Relaxed point defects in Ba4P2O (Cmce)

Each is one defect in a periodic cell, named by the atoms that it adds and removes. Nearby atoms may have rearranged, and its site needn't be the most stable one. Unless it was free, the lattice is the bulk crystal's, which may come from another functional.

O in place of one P atom (Ba32O9P15, charge +1), relaxed in r2SCAN+rVV10:
56
Lattice="7.1271 0 -7.448 -7.1271 0 -7.448 0 16.5539 0" pbc="T T T"
O -0.021 0.144 -14.834
P -0.033 5.975 -14.628
Ba 0.012 13.609 -14.431
Ba -1.622 8.537 -13.149
Ba 1.901 8.522 -12.889
Ba 1.449 0.718 -12.645
Ba 0.194 5.012 -11.503
P 0.055 14.444 -11.318
O 3.513 0.062 -11.209
O -3.585 0.249 -11.123
O 0.014 8.565 -11.117
P -3.504 10.494 -11.036
O 0.891 2.6 -10.786
Ba 3.615 2.938 -10.652
Ba -0.042 11.211 -10.701
Ba -1.894 7.909 -9.491
Ba -1.783 16.215 -9.357
Ba 1.65 7.972 -9.172
Ba 1.94 16.158 -9.154
Ba -5.259 16.247 -9.069
Ba 0.27 2.869 -8.222
Ba -3.668 11.093 -7.907
Ba 3.581 11.155 -7.902
O 0.001 0.238 -7.573
P -3.783 2.216 -7.605
P 0.135 10.508 -7.56
P 3.527 2.222 -7.526
O -3.564 8.341 -7.505
P -0.106 5.951 -7.438
O 3.575 8.229 -7.441
P -3.41 14.255 -7.387
P 3.628 14.278 -7.273
Ba -3.514 5.289 -7.083
Ba 3.653 5.382 -6.958
Ba -0.066 13.542 -7.003
Ba 5.095 0.053 -5.779
Ba -1.962 0.413 -5.779
Ba -1.659 8.585 -5.766
Ba 1.577 0.263 -5.447
Ba 1.924 8.581 -5.447
Ba -0.061 5.365 -4.335
Ba -3.636 13.668 -4.269
Ba 3.445 13.53 -4.081
P -3.661 6.018 -3.911
P 3.491 5.981 -3.863
P 0.066 14.314 -3.869
O -0.013 8.105 -3.778
P -0.098 2.231 -3.589
P -3.44 10.547 -3.619
Ba 3.164 2.887 -3.318
Ba -0.087 11.184 -3.314
Ba -1.909 7.945 -2.014
Ba -1.653 16.27 -2.048
Ba 1.637 7.885 -1.746
Ba -0.088 2.911 -0.531
P 0.05 10.517 -0.169

O in place of one Ba atom (Ba31O9P16, charge -2), relaxed in r2SCAN+rVV10:
56
Lattice="7.1271 0 -7.448 -7.1271 0 -7.448 0 16.5539 0" pbc="T T T"
O -0.035 16.24 -14.793
P 0.204 6.067 -14.548
Ba 0.168 13.618 -14.338
Ba 1.696 8.597 -13.08
Ba 1.755 0.376 -12.998
Ba -1.862 8.259 -12.865
P -0.316 2.201 -11.441
Ba 0.33 5.166 -11.276
O 3.531 0.005 -11.098
O 0.008 8.373 -11.086
P -0.015 14.381 -11.146
O 1.283 2.651 -11.028
P -3.552 10.514 -11.029
P 3.588 10.554 -10.953
Ba -0.155 11.196 -10.755
Ba 3.847 2.925 -10.688
Ba -3.532 2.884 -10.644
Ba 1.501 0.415 -9.38
Ba 1.896 8.169 -9.354
Ba -5.257 8.051 -9.325
Ba -1.703 7.938 -9.174
Ba 5.199 16.137 -9.18
Ba 5.469 7.847 -9.117
Ba -1.952 16.213 -9.149
Ba -3.433 11.216 -7.835
Ba 3.73 11.175 -7.737
P -3.8 2.212 -7.56
P 3.783 2.199 -7.567
P -0.096 10.488 -7.601
P 7.027 10.462 -7.529
O 3.576 8.322 -7.395
O -3.54 8.488 -7.427
O -0.035 16.294 -7.39
P 0.055 6.084 -7.278
P 3.425 14.32 -7.232
P -3.689 14.352 -7.196
Ba 0.162 13.69 -7.097
Ba -3.422 5.213 -6.988
Ba 3.198 5.214 -7.028
Ba 1.73 0.538 -5.661
Ba 5.257 0.036 -5.561
Ba -1.764 0.375 -5.554
Ba 1.693 8.652 -5.616
Ba -1.873 8.542 -5.431
Ba 0.081 5.288 -4.18
Ba 3.31 13.664 -4.084
Ba -3.717 13.742 -4.002
P 3.422 5.994 -3.851
P -0.052 14.342 -3.879
P -3.484 6.043 -3.808
O 3.462 0.019 -3.691
O -0.009 8.378 -3.638
P -0.01 2.249 -3.413
Ba -0.15 11.201 -3.227
Ba 1.585 16.358 -1.892
Ba -0.101 2.986 -0.213

O in place of one Ba atom (Ba31O9P16, charge -4), relaxed in r2SCAN+rVV10:
56
Lattice="7.1271 0 -7.448 -7.1271 0 -7.448 0 16.5539 0" pbc="T T T"
Ba 0.213 13.576 -14.5
Ba -1.697 0.018 -13.034
Ba 0.222 5.289 -11.482
O -0.052 8.365 -11.251
P 0.122 14.328 -11.268
P 0.069 2.188 -11.239
O -3.5 0.218 -11.136
P 3.5 10.596 -11.14
Ba -0.092 11.224 -10.826
Ba -3.142 2.91 -10.702
Ba 3.73 2.793 -10.632
Ba -1.899 8.015 -9.47
Ba 1.752 8.122 -9.405
Ba 1.744 0.024 -9.266
Ba 5.318 7.704 -9.282
Ba -1.773 16.153 -9.256
Ba -3.44 11.171 -7.976
Ba 3.653 11.212 -7.912
P -3.812 2.334 -7.682
P -0.134 10.543 -7.692
P 3.966 1.995 -7.644
O -3.635 8.464 -7.562
O 3.508 8.561 -7.58
Ba 7.018 2.998 -7.535
P -0.288 6.264 -7.494
P -3.597 14.259 -7.411
O -7.048 16.151 -7.39
O -0.004 16.338 -7.377
P -6.914 6.114 -7.24
P 3.464 14.324 -7.234
Ba 2.407 4.554 -7.129
Ba -3.577 5.358 -7.102
Ba 0.089 13.767 -6.908
Ba -1.315 1.477 -6.025
O 0.844 3.064 -6.005
Ba -5.145 0.265 -5.674
Ba 5.207 8.195 -5.67
Ba 1.644 8.547 -5.732
Ba -5.471 8.698 -5.735
Ba 1.831 0.692 -5.586
Ba -1.895 8.429 -5.601
Ba 0.153 4.86 -4.38
Ba -3.495 13.801 -4.259
Ba 3.344 13.629 -4.13
P 3.365 5.976 -4.042
P -3.647 5.971 -3.91
P 0.139 14.198 -3.761
O -3.512 0.072 -3.736
O -0.109 8.448 -3.725
P 3.52 10.484 -3.732
Ba -0.189 11.103 -3.312
P -0.217 2.115 -3.055
Ba 1.734 7.971 -2.002
Ba -1.738 16.09 -1.924
Ba 1.731 16.455 -1.911
P -0.165 10.444 -0.21

O in place of one Ba atom (Ba31O9P16, charge -1, atomic moments summing to 0.5 μB), relaxed in r2SCAN+rVV10:
56
Lattice="7.1271 0 -7.448 -7.1271 0 -7.448 0 16.5539 0" pbc="T T T"
O -0.024 16.373 -14.814
P 0.167 6.044 -14.561
Ba 0.152 13.623 -14.409
Ba 1.719 8.592 -13.059
Ba 1.643 0.333 -12.889
Ba -1.852 8.301 -12.891
Ba 0.281 5.205 -11.346
P -0.026 14.347 -11.24
P -0.401 2.157 -11.097
O 0.006 8.363 -11.095
O 3.551 16.539 -11.141
O 1.196 2.59 -11.007
P -3.558 10.519 -11.018
P 3.585 10.554 -10.958
Ba 3.813 2.957 -10.704
Ba -0.109 11.185 -10.731
Ba -3.585 2.906 -10.575
Ba -5.28 8.031 -9.305
Ba 1.871 8.129 -9.339
Ba -1.831 16.114 -9.264
Ba 1.672 0.291 -9.215
Ba -1.731 7.937 -9.208
Ba -5.366 16.32 -9.224
Ba 5.439 7.838 -9.141
Ba -3.446 11.218 -7.84
Ba 3.707 11.175 -7.787
P 3.765 2.201 -7.572
P -0.077 10.491 -7.594
P -3.871 2.23 -7.484
P 7.034 10.477 -7.526
O 3.574 8.369 -7.41
O -3.543 8.492 -7.43
O -0.044 16.261 -7.382
P 0.033 6.08 -7.286
P 3.46 14.358 -7.318
P -3.66 14.359 -7.189
Ba 3.224 5.226 -7.014
Ba -3.429 5.256 -6.993
Ba 0.129 13.673 -6.987
Ba 5.161 0.009 -5.685
Ba -1.869 0.422 -5.708
Ba 1.704 8.649 -5.602
Ba 1.632 0.544 -5.539
Ba -1.855 8.55 -5.454
Ba 0.064 5.325 -4.199
Ba 3.372 13.596 -4.146
Ba -3.707 13.739 -4.004
P 3.444 6.007 -3.852
P -3.52 6.043 -3.825
P 0.081 14.327 -3.83
O 3.52 0.222 -3.68
O -0.014 8.362 -3.637
P -0.045 2.249 -3.4
Ba -0.132 11.187 -3.221
Ba -1.771 16.162 -1.897
Ba -0.088 2.957 -0.29

O in place of one Ba atom (Ba31O9P16, charge -3, atomic moments summing to 0.5 μB), relaxed in r2SCAN+rVV10:
56
Lattice="7.1271 0 -7.448 -7.1271 0 -7.448 0 16.5539 0" pbc="T T T"
O 0.001 16.25 -14.768
P 0.096 6.028 -14.643
Ba 0.009 13.576 -14.354
Ba 1.615 8.629 -13.147
Ba 0.023 5.293 -11.478
O -0.04 8.37 -11.162
P -0.232 14.274 -11.204
O 3.502 16.275 -11.179
P -0.024 2.181 -11.108
P -3.663 10.442 -11.061
P 3.476 10.517 -11.102
Ba -3.675 2.883 -10.842
Ba 0.011 11.199 -10.689
Ba 1.832 7.975 -9.424
Ba 1.685 16.231 -9.383
Ba -1.789 8.036 -9.282
Ba 5.363 7.672 -9.214
Ba -1.982 16.318 -9.047
P 3.894 2.035 -7.939
Ba -3.538 11.122 -7.905
Ba 3.623 11.16 -7.933
Ba -0.254 2.843 -7.789
P -3.678 2.327 -7.655
O -0.016 0.091 -7.513
O -3.639 8.299 -7.469
O 3.514 8.458 -7.525
P -0.146 10.545 -7.549
P -3.754 14.175 -7.451
P -0.103 6.077 -7.441
P 3.429 14.269 -7.234
Ba -3.685 5.387 -7.085
Ba 0.047 13.785 -6.964
Ba 3.068 4.86 -6.928
Ba -5.087 0.204 -5.726
O 1.557 3.268 -5.678
Ba 1.625 8.535 -5.725
Ba 5.263 0.107 -5.527
Ba -1.938 8.398 -5.475
Ba 5.192 8.401 -5.541
Ba 1.334 0.62 -5.442
Ba 0.232 4.954 -4.33
Ba -3.323 13.719 -4.339
Ba 3.424 13.595 -4.097
P -3.659 5.935 -3.907
P 3.564 6.045 -3.861
P 0.067 14.159 -3.822
O 3.405 0.203 -3.705
O -0.08 8.332 -3.701
Ba -3.413 2.689 -3.597
Ba -0.081 11.071 -3.288
P -0.302 2.15 -3.05
Ba 1.78 7.938 -1.979
Ba -1.815 16.052 -1.929
Ba 1.635 16.202 -1.893
P -0.145 10.436 -0.171
Ba -0.038 2.868 -0.071

P in place of one O atom (Ba32O7P17, charge -1), loosely relaxed in r2SCAN+rVV10:
56
Lattice="7.1271 0 -7.448 -7.1271 0 -7.448 0 16.5539 0" pbc="T T T"
P 0.006 6.07 -14.732
Ba -0.032 13.559 -14.126
Ba -1.772 8.578 -13.037
Ba 1.776 8.591 -13.037
Ba 1.893 0.793 -12.887
Ba 0.013 5.345 -11.6
O 0.003 8.243 -11.166
P 0.017 14.249 -11.09
P -3.532 10.506 -11.04
P 3.55 10.511 -11.041
P -0.041 2.329 -10.866
Ba -0.01 11.13 -10.668
Ba -3.674 2.936 -10.642
Ba 3.725 2.942 -10.645
Ba -5.173 15.755 -9.396
Ba -1.788 7.931 -9.311
Ba 1.791 7.944 -9.307
Ba -1.74 16.319 -9.336
Ba 1.793 16.323 -9.279
Ba -3.572 11.176 -7.929
Ba 3.572 11.181 -7.93
Ba -0.003 2.97 -7.76
P -3.464 2.317 -7.615
P 3.415 2.325 -7.622
P -0.002 10.446 -7.607
O 0.001 0.007 -7.453
O -3.572 8.272 -7.452
O 3.577 8.279 -7.453
P -7.117 0.001 -7.449
P 0.005 6.109 -7.296
P -3.406 14.221 -7.287
P 3.472 14.248 -7.286
Ba 0.005 13.584 -7.146
Ba -3.564 5.378 -6.972
Ba 3.576 5.375 -6.974
Ba -1.798 0.23 -5.631
Ba 1.734 0.238 -5.565
Ba -1.789 8.61 -5.595
Ba 1.793 8.622 -5.595
Ba 5.17 0.776 -5.512
Ba -3.719 13.62 -4.265
Ba 3.687 13.613 -4.258
Ba 0.02 5.422 -4.237
P 0.025 14.225 -4.04
P -3.549 6.046 -3.862
P 3.533 6.046 -3.862
P -0.029 2.301 -3.809
O 3.559 0.005 -3.723
O 0.001 8.307 -3.74
O -3.568 16.538 -3.733
Ba -0.011 11.209 -3.302
Ba -1.888 15.786 -2.013
Ba -1.772 7.964 -1.868
Ba 1.774 7.979 -1.867
Ba 0.039 2.994 -0.772
P -0.004 10.485 -0.171

P in place of one Ba atom (Ba31O8P17, charge +1), loosely relaxed in r2SCAN+rVV10:
56
Lattice="7.1271 0 -7.448 -7.1271 0 -7.448 0 16.5539 0" pbc="T T T"
P 0.036 6.015 -14.728
Ba -0.094 13.573 -14.24
Ba 1.618 8.567 -13.189
Ba -1.95 8.634 -12.852
Ba -1.234 0.367 -12.725
Ba -0.123 5.404 -11.548
O -3.429 0.172 -11.269
O -0.021 8.203 -11.159
P 3.416 10.581 -11.096
P -0.341 14.197 -11.052
Ba 3.29 2.776 -10.941
P -3.627 10.553 -10.894
Ba -3.584 2.925 -10.809
P -0.171 2.375 -10.65
Ba 0.017 11.144 -10.617
Ba 1.572 16.337 -9.739
Ba 1.93 7.892 -9.49
Ba -5.214 8.008 -9.445
Ba -1.689 8.016 -9.11
Ba 5.315 16.293 -9.052
Ba -1.972 16.37 -9.079
Ba 3.681 11.136 -7.989
Ba -3.576 11.491 -7.835
P 3.75 2.267 -7.658
Ba 0.294 2.915 -7.628
O 3.579 8.397 -7.486
P -0.241 10.584 -7.493
O 0.043 16.471 -7.468
O -6.594 0.057 -7.39
O -3.605 7.896 -7.371
P 3.643 14.256 -7.352
P -4.055 1.895 -7.344
P 0.095 6.047 -7.318
P -4.082 14.692 -7.26
Ba 0.289 13.718 -7.163
Ba 3.627 5.386 -7.063
Ba -3.642 5.309 -6.985
P -5.13 0.073 -6.586
Ba 2.116 0.242 -5.932
Ba 1.618 8.605 -5.77
Ba -1.719 0.265 -5.425
Ba -1.972 8.565 -5.428
Ba -0.04 5.399 -4.176
Ba 3.608 13.597 -4.218
Ba -3.527 13.787 -4.1
P -0.091 14.299 -4.022
P 3.59 6.059 -3.916
P 0.126 2.251 -3.751
P -3.471 5.933 -3.841
O -0.02 8.31 -3.743
O -3.336 16.407 -3.496
Ba 0.03 11.214 -3.37
Ba 1.62 16.281 -2.38
Ba -1.615 7.949 -1.719
Ba -0.086 3.01 -0.582
P -0.021 10.565 -0.178

P in place of one Ba atom (Ba31O8P17, charge +3), loosely relaxed in r2SCAN+rVV10:
56
Lattice="7.1271 0 -7.448 -7.1271 0 -7.448 0 16.5539 0" pbc="T T T"
P -0.019 6.051 -14.67
Ba -0.019 13.58 -14.537
Ba 1.718 8.57 -13.074
Ba -1.575 0.235 -12.85
Ba -0.205 5.418 -11.541
P 0.217 14.443 -11.325
O -0.04 8.033 -11.211
O 3.566 0.506 -11.061
Ba -3.685 2.982 -11.028
P -3.529 10.537 -10.983
P 3.466 10.471 -10.993
Ba 0.011 11.314 -10.737
P -0.253 2.342 -10.338
Ba 3.19 3.003 -10.291
Ba 1.809 7.976 -9.391
Ba -1.869 8.115 -9.353
Ba -1.763 16.138 -9.161
Ba 1.797 16.224 -9.179
Ba 5.357 16.434 -9.201
P -1.055 3.307 -8.625
P -0.301 5.167 -7.982
Ba -3.637 11.245 -7.862
Ba 3.518 11.197 -7.89
P -2.83 2.448 -7.841
P -0.015 10.342 -7.645
O 3.519 8.161 -7.458
O -6.963 0.301 -7.39
O -3.592 8.032 -7.42
P 3.938 2.287 -7.294
P 3.711 14.336 -7.326
O 0.032 16.05 -7.299
P -3.578 14.341 -7.199
Ba -3.761 5.422 -6.988
Ba 3.678 5.41 -7.049
Ba -0.081 13.538 -6.803
Ba 1.914 0.377 -5.739
Ba -5.097 0.055 -5.645
Ba 5.346 8.622 -5.623
Ba -1.893 8.677 -5.49
Ba 1.865 8.684 -5.48
Ba -1.539 0.522 -5.409
Ba -0.191 5.107 -4.478
Ba 3.541 13.663 -4.218
P 3.477 6.091 -3.985
Ba -3.457 13.545 -4.013
P -3.442 5.98 -3.898
O -0.026 8.368 -3.778
O 3.591 16.358 -3.769
P -0.082 14.324 -3.714
P 0.267 2.226 -3.465
Ba 0.056 11.164 -3.202
Ba 1.751 16.218 -1.982
Ba 1.723 7.828 -1.9
Ba -1.75 7.928 -1.858
Ba -0.076 2.941 -0.456
P 0.011 10.498 -0.13

P in place of one Ba atom (Ba31O8P17, charge -1), relaxed in r2SCAN+rVV10:
56
Lattice="7.1271 0 -7.448 -7.1271 0 -7.448 0 16.5539 0" pbc="T T T"
P -0.013 6.172 -14.743
Ba 0.09 13.443 -14.473
Ba 1.615 8.605 -13.168
Ba -1.175 0.323 -12.859
Ba 0.041 5.225 -11.654
P -0.03 14.171 -11.298
O -3.44 0.05 -11.153
O -0.052 8.207 -11.176
P -3.652 10.489 -11.057
Ba -3.433 2.86 -10.961
P 3.484 10.499 -11.04
Ba 3.282 2.781 -10.913
O 3.747 16.193 -10.914
Ba -0.106 11.099 -10.687
P -0.173 2.255 -10.629
Ba 1.855 7.957 -9.459
Ba 1.729 16.308 -9.417
Ba -1.72 16.09 -9.27
Ba -1.728 7.779 -9.199
Ba 5.392 8.01 -9.232
Ba -5.241 16.421 -9.229
Ba -3.47 11.14 -7.922
Ba 3.551 11.21 -7.886
P -3.372 2.236 -7.819
P 3.675 2.198 -7.591
Ba -0.086 2.842 -7.579
P -0.148 10.488 -7.582
O -3.635 8.134 -7.458
O 3.499 8.192 -7.455
P -3.599 14.2 -7.422
P 0.093 6.005 -7.294
P 3.703 14.287 -7.272
O -0.011 16.291 -7.317
O -6.277 1.104 -7.073
Ba -3.906 5.245 -7.056
Ba 3.403 5.352 -7.084
Ba 0.04 13.647 -6.884
P -5.008 1.97 -6.352
Ba 1.62 8.602 -5.723
Ba -2.147 0.186 -5.639
Ba 1.904 0.22 -5.615
Ba -1.961 8.455 -5.495
Ba 5.18 8.478 -5.475
Ba -0.074 5.323 -4.199
Ba -3.816 13.688 -4.212
Ba 3.624 13.654 -4.107
P -3.583 5.934 -3.878
P 3.542 6.004 -3.917
O -0.059 8.101 -3.783
P -0.068 2.172 -3.731
P 0.183 14.302 -3.72
Ba -0.088 11.237 -3.331
Ba 1.847 8.003 -2.035
Ba -1.689 16.225 -1.827
Ba -0.328 3.188 -0.675
P -0.128 10.482 -0.186

P in place of one Ba atom (Ba31O8P17, charge -3), loosely relaxed in r2SCAN+rVV10:
56
Lattice="7.1271 0 -7.448 -7.1271 0 -7.448 0 16.5539 0" pbc="T T T"
Ba 0.15 13.561 -14.467
Ba 0.497 5.152 -11.69
P 0.034 2.137 -11.487
P 0.058 14.28 -11.295
O -0.016 8.398 -11.186
P -3.493 10.463 -11.066
P 3.53 10.511 -10.969
Ba 3.739 2.83 -10.759
Ba -0.129 11.114 -10.806
Ba -2.675 3.284 -10.309
Ba 1.64 0.186 -9.317
Ba -1.765 7.787 -9.326
Ba 5.311 7.874 -9.26
Ba -5.328 8.071 -9.286
Ba -1.82 16.074 -9.313
Ba 5.301 16.079 -9.312
Ba 1.645 7.915 -9.246
P -0.167 5.008 -8.634
Ba -3.337 11.15 -7.943
Ba 3.581 11.101 -7.818
P 3.8 2.126 -7.644
P -0.047 10.465 -7.642
P -3.787 2.182 -7.53
O 3.49 8.321 -7.474
O -3.522 8.448 -7.474
P 7.01 10.433 -7.531
P -6.965 6.058 -7.405
P 3.44 14.261 -7.365
O 0.007 16.227 -7.406
P -3.58 14.257 -7.306
Ba 2.871 5.033 -7.149
Ba 0.138 13.639 -7.054
Ba -3.237 5.207 -6.978
P -0.141 6.281 -6.848
Ba -5.314 0.119 -5.653
Ba -1.776 0.381 -5.699
Ba 5.321 0.097 -5.629
Ba 1.773 0.516 -5.615
Ba 5.306 8.178 -5.598
Ba -5.366 8.6 -5.612
Ba -1.83 8.604 -5.508
Ba 1.758 8.644 -5.526
Ba 3.34 13.616 -4.197
Ba -3.674 13.652 -4.067
P 3.341 6.014 -3.962
P -3.503 5.991 -3.855
P 0.03 14.293 -3.883
Ba 0.145 5.181 -3.812
O 3.534 16.252 -3.788
O -3.566 16.505 -3.73
O -0.038 8.532 -3.625
P -0.178 2.153 -3.464
Ba -0.168 11.188 -3.2
Ba 1.739 16.493 -1.938
Ba -0.062 2.922 -0.206
O -0.004 16.175 -0.014

P in place of one Ba atom (Ba31O8P17, charge +2, atomic moments summing to 0.4 μB), relaxed in r2SCAN+rVV10:
56
Lattice="7.1271 0 -7.448 -7.1271 0 -7.448 0 16.5539 0" pbc="T T T"
P -0.055 6.042 -14.651
Ba -0.014 13.635 -14.529
Ba 1.713 8.53 -13.039
Ba -1.496 0.343 -12.805
Ba -0.259 5.391 -11.482
P 0.196 14.425 -11.364
O -0.061 8.057 -11.188
O 3.588 0.47 -11.092
P 3.455 10.482 -11.004
P -3.561 10.554 -10.993
Ba -3.611 2.991 -10.888
Ba 0.034 11.308 -10.758
P -0.265 2.336 -10.308
Ba 3.195 2.994 -10.344
Ba -1.908 8.127 -9.358
Ba 1.739 7.898 -9.337
Ba 1.761 16.236 -9.245
Ba 5.351 16.409 -9.189
Ba -1.77 16.112 -9.144
P -0.961 3.174 -8.413
P -0.389 5.242 -7.969
Ba -3.659 11.243 -7.857
Ba 3.52 11.179 -7.893
P -2.95 2.403 -7.783
P -0.03 10.335 -7.648
O 3.503 8.205 -7.465
O -6.953 0.255 -7.406
P 3.966 2.287 -7.358
O -3.616 8.071 -7.421
P 3.686 14.313 -7.365
O 0.052 16.033 -7.316
P -3.592 14.306 -7.213
Ba -3.731 5.407 -6.991
Ba 3.657 5.378 -7.046
Ba -0.022 13.536 -6.806
Ba -4.991 0.139 -5.76
Ba 1.968 0.394 -5.795
Ba 5.334 8.608 -5.626
Ba -1.897 8.666 -5.497
Ba 1.851 8.693 -5.468
Ba -1.483 0.542 -5.436
Ba -0.161 5.094 -4.535
Ba 3.592 13.692 -4.262
P 3.415 6.087 -3.98
Ba -3.462 13.58 -4.037
P -3.456 5.987 -3.884
O -0.04 8.422 -3.754
O 3.623 16.378 -3.806
P -0.084 14.318 -3.722
P 0.317 2.237 -3.478
Ba 0.061 11.177 -3.184
Ba 1.762 16.201 -2.032
Ba 1.684 7.829 -1.863
Ba -1.784 7.916 -1.865
Ba -0.026 2.959 -0.478
P 0.01 10.51 -0.096

P in place of one Ba atom (Ba31O8P17, charge -2, atomic moments summing to 0.5 μB), relaxed in r2SCAN+rVV10:
56
Lattice="7.1271 0 -7.448 -7.1271 0 -7.448 0 16.5539 0" pbc="T T T"
O 0.001 16.219 -14.874
Ba 0.123 13.57 -14.443
Ba 0.352 5.181 -11.732
P 0.033 2.141 -11.334
P 0.047 14.293 -11.251
O -0.018 8.323 -11.201
P -3.487 10.458 -11.072
P 3.496 10.485 -10.976
Ba -0.101 11.132 -10.807
Ba 3.677 2.866 -10.705
Ba -2.995 3.066 -10.519
Ba -1.793 7.797 -9.357
Ba 1.684 0.122 -9.263
Ba 5.328 7.872 -9.271
Ba 1.728 7.959 -9.329
Ba -5.328 8.073 -9.313
Ba 5.322 16.09 -9.301
Ba -1.79 16.16 -9.271
P -0.097 5.003 -8.616
Ba -3.381 11.176 -7.944
Ba 3.599 11.135 -7.821
P -3.77 2.184 -7.562
P 3.81 2.171 -7.586
P -0.048 10.394 -7.644
P 7.018 10.422 -7.553
O 3.49 8.275 -7.481
O -3.521 8.432 -7.501
P -6.98 6.023 -7.435
O 0.012 16.186 -7.374
P -3.585 14.278 -7.301
P 3.489 14.275 -7.336
Ba 3.007 5.13 -7.133
Ba -3.303 5.206 -7.037
Ba 0.13 13.614 -7.026
P -0.115 6.207 -6.861
Ba -1.762 0.394 -5.673
Ba -5.379 8.566 -5.658
Ba -5.32 0.149 -5.609
Ba 5.335 0.11 -5.607
Ba 1.759 0.512 -5.607
Ba 5.302 8.225 -5.616
Ba -1.862 8.587 -5.494
Ba 1.769 8.639 -5.535
Ba 3.404 13.658 -4.175
Ba -3.656 13.664 -4.082
P 3.381 6.002 -3.963
P -3.517 6 -3.901
P 0.023 14.295 -3.864
Ba 0.127 5.208 -3.827
O 3.549 16.395 -3.755
O -0.034 8.497 -3.655
O -3.549 16.53 -3.714
P -0.119 2.174 -3.437
Ba -0.135 11.197 -3.208
Ba 1.736 16.41 -1.902
Ba -0.048 2.893 -0.255

Ba in place of one O atom (Ba33O7P16, charge +2), loosely relaxed in r2SCAN+rVV10:
56
Lattice="7.1271 0 -7.448 -7.1271 0 -7.448 0 16.5539 0" pbc="T T T"
Ba 1.549 12.607 -13.199
Ba 1.769 8.392 -13.023
Ba 1.648 0.119 -12.85
Ba -0.276 5.395 -11.672
O -0.083 8.311 -11.183
P 3.275 10.708 -11.195
P -0.136 14.302 -11.18
O -3.554 0.131 -11.148
P -0.003 2.275 -11.074
P -3.555 10.518 -11.077
Ba 3.28 3.09 -10.901
Ba -3.717 2.936 -10.701
Ba -0.178 11.12 -10.561
Ba -1.895 7.866 -9.415
Ba -1.663 16.417 -9.387
Ba 1.681 7.918 -9.317
Ba 1.882 16.213 -9.221
Ba -5.125 16.113 -9.135
Ba 6.292 13.604 -8.07
Ba -3.419 11.139 -8.003
Ba 0.198 2.959 -7.882
Ba 3.145 11.211 -7.946
P 3.533 2.281 -7.672
O 0.017 0.2 -7.453
P -3.843 2.279 -7.515
O -3.566 8.305 -7.495
O 3.503 8.596 -7.547
P -0.023 10.565 -7.514
P 6.93 6.202 -7.356
P -0.073 6.067 -7.296
P 3.429 14.36 -7.273
P -3.352 14.319 -7.158
Ba 3.631 5.352 -7.105
Ba -3.36 5.39 -7.014
Ba -0.067 13.719 -7.034
Ba -1.908 0.51 -5.758
Ba 5.372 8.817 -5.722
Ba 5.253 0.358 -5.627
Ba 1.808 8.358 -5.597
Ba -1.818 8.748 -5.616
Ba 1.664 0.26 -5.452
Ba 3.735 13.646 -4.204
Ba -0.128 5.43 -4.138
P 3.502 6.029 -3.942
P -3.536 6.139 -3.873
Ba -2.989 13.854 -3.881
O -0.004 8.522 -3.744
P 0.088 14.413 -3.737
O -3.504 16.491 -3.727
P 0.033 2.382 -3.64
Ba 0.372 11.17 -3.48
Ba -1.661 0.364 -2.015
Ba -1.879 8.229 -1.968
Ba 1.701 7.957 -1.831
Ba 0.135 3.204 -0.431
P 0.169 10.615 -0.22

Ba in place of one O atom (Ba33O7P16, charge +4), loosely relaxed in r2SCAN+rVV10:
56
Lattice="7.1271 0 -7.448 -7.1271 0 -7.448 0 16.5539 0" pbc="T T T"
P 0 6.206 -14.645
Ba -1.618 8.789 -13.047
Ba -1.799 0.379 -12.91
Ba 1.907 0.146 -12.755
P -0.03 14.364 -11.554
Ba -0.099 5.382 -11.509
P -3.453 6.06 -11.273
O -3.449 0.001 -11.076
P -3.451 10.555 -11.053
P 0.074 2.234 -10.976
O 0.063 8.514 -11.039
P 3.589 10.679 -10.942
Ba 3.409 3.101 -10.725
Ba -3.568 3.028 -10.585
Ba -0.101 11.167 -10.472
Ba -1.741 7.889 -9.291
Ba -1.549 16.241 -9.305
Ba -5.285 7.968 -9.165
Ba 1.804 7.97 -9.17
Ba -5.06 16.325 -9.182
Ba 1.921 16.259 -9.098
Ba -3.27 11.134 -8.032
Ba 0.213 3.027 -7.822
Ba -6.895 3.27 -7.663
Ba 3.283 11.202 -7.72
Ba 6.76 13.569 -7.585
P 3.576 2.265 -7.516
P -6.826 10.606 -7.529
P -3.701 2.286 -7.42
O -3.436 8.445 -7.407
O 3.625 8.56 -7.411
P 0.101 10.618 -7.409
P 3.774 14.411 -7.373
O 0.078 16.461 -7.299
P 0.04 6.06 -7.196
P -3.392 14.378 -7.051
Ba 3.724 5.373 -6.988
Ba -3.278 5.401 -6.873
Ba -0.093 13.731 -6.697
Ba -1.774 0.527 -5.618
Ba 1.941 8.367 -5.452
Ba -1.658 8.757 -5.524
Ba -5.196 12.396 -5.472
Ba 1.769 0.357 -5.392
Ba -5.186 8.409 -5.419
Ba 3.774 13.649 -4.231
Ba -0.03 5.396 -4.029
P -3.444 6.153 -3.755
O -3.407 0.119 -3.57
O 0.124 8.508 -3.609
Ba -2.884 13.844 -3.488
P 0.168 14.444 -3.514
P 0.192 2.33 -3.4
Ba 0.432 11.159 -3.332
Ba -1.646 0.315 -1.855
Ba -1.76 8.21 -1.85
